Relaxed structures: I4/mcm Ta5Si3(110) on P-3m1 La2O3(0001)

3 cells of Ta5Si3(110) on 8 of La2O3(0001), with [1-1-3] along [5-4-10]; the film is strained by +3.0% and −3.2% in the plane and +0.4% along its normal. The learned potential PET-MAD placed the film on the substrate, for up to three pairs of terminations. DFT then relaxed up to 6 Å on each side of the interface, with the rest of the substrate held and the rest of the film rigid, and the same atoms of each slab alone.

The strained slab of I4/mcm Ta5Si3(110) alone (36 Si and 60 Ta atoms), relaxed in r2SCAN+rVV10:
96
Lattice="-1.9621 10.1951 0 -9.8102 -3.3984 0 0 0 26.88" pbc="T T F"
Si -8.293 -2.043 6.932
Si -6.983 0.227 6.931
Si -5.676 2.489 6.931
Si -4.366 4.758 6.932
Si -11.56 5.892 6.931
Si -3.061 7.019 6.931
Ta -5.925 -1.895 8.03
Ta -0.85 1.216 8.031
Ta -8.044 2.349 8.031
Ta -3.309 2.635 8.03
Ta -10.503 3.768 8.03
Ta -5.428 6.88 8.031
Si -3.393 -0.348 8.071
Si -10.588 0.784 8.071
Si -7.972 5.316 8.071
Ta -8.484 -0.417 9.012
Ta -5.485 0.871 9.016
Ta -5.869 4.114 9.012
Ta -2.868 5.403 9.017
Ta -10.063 6.535 9.017
Ta -3.252 8.645 9.012
Si -9.938 -2.604 10.459
Si -6.653 -1.482 10.459
Ta -2.737 0.786 10.467
Ta -9.932 1.919 10.466
Si -7.323 1.926 10.459
Si -4.038 3.048 10.458
Ta -1.427 3.059 10.469
Si -11.231 4.182 10.458
Ta -8.62 4.191 10.469
Ta -7.316 6.45 10.466
Si -4.708 6.456 10.459
Ta -6.004 8.722 10.469
Ta -8.485 -0.418 11.914
Ta -5.486 0.87 11.913
Ta -5.868 4.113 11.914
Ta -2.87 5.401 11.913
Ta -10.065 6.534 11.913
Ta -3.252 8.644 11.914
Si -3.39 -0.342 12.791
Si -10.584 0.791 12.791
Si -7.968 5.322 12.791
Ta -5.899 -1.909 12.945
Ta -0.876 1.226 12.944
Ta -8.07 2.359 12.944
Ta -3.283 2.622 12.945
Ta -10.477 3.755 12.945
Ta -5.454 6.89 12.944
Si -8.291 -2.04 13.986
Si -6.985 0.224 13.991
Si -5.675 2.491 13.986
Si -4.369 4.755 13.991
Si -11.563 5.888 13.991
Si -3.059 7.022 13.986
Ta -9.379 0.095 15.032
Ta -4.593 0.355 15.03
Ta -6.763 4.626 15.032
Ta -1.976 4.886 15.03
Ta -9.171 6.019 15.03
Ta -4.147 9.157 15.032
Si -2.084 1.919 15.187
Si -9.278 3.052 15.187
Si -6.662 7.583 15.187
Ta -9.787 -2.687 16.067
Ta -6.799 -1.393 16.069
Ta -7.171 1.844 16.067
Ta -4.183 3.138 16.069
Ta -4.555 6.375 16.067
Ta -1.566 7.669 16.069
Si -8.642 -0.334 17.49
Si -5.332 0.781 17.489
Ta -2.729 0.799 17.528
Ta -9.923 1.932 17.528
Ta -1.433 3.045 17.524
Ta -8.627 4.178 17.524
Si -6.026 4.198 17.49
Si -2.716 5.313 17.489
Si -9.91 6.446 17.489
Ta -7.307 6.463 17.528
Ta -6.011 8.709 17.524
Si -3.41 8.729 17.49
Ta -9.767 -2.707 18.954
Ta -6.829 -1.392 18.956
Ta -7.151 1.824 18.954
Ta -4.213 3.139 18.956
Ta -4.535 6.355 18.954
Ta -1.597 7.671 18.956
Ta -9.384 0.092 19.855
Ta -4.593 0.333 19.853
Si -2.077 1.927 19.943
Si -9.271 3.06 19.943
Ta -6.768 4.623 19.855
Ta -1.977 4.864 19.853
Ta -9.171 5.997 19.853
Si -6.655 7.591 19.943
Ta -4.152 9.154 19.855
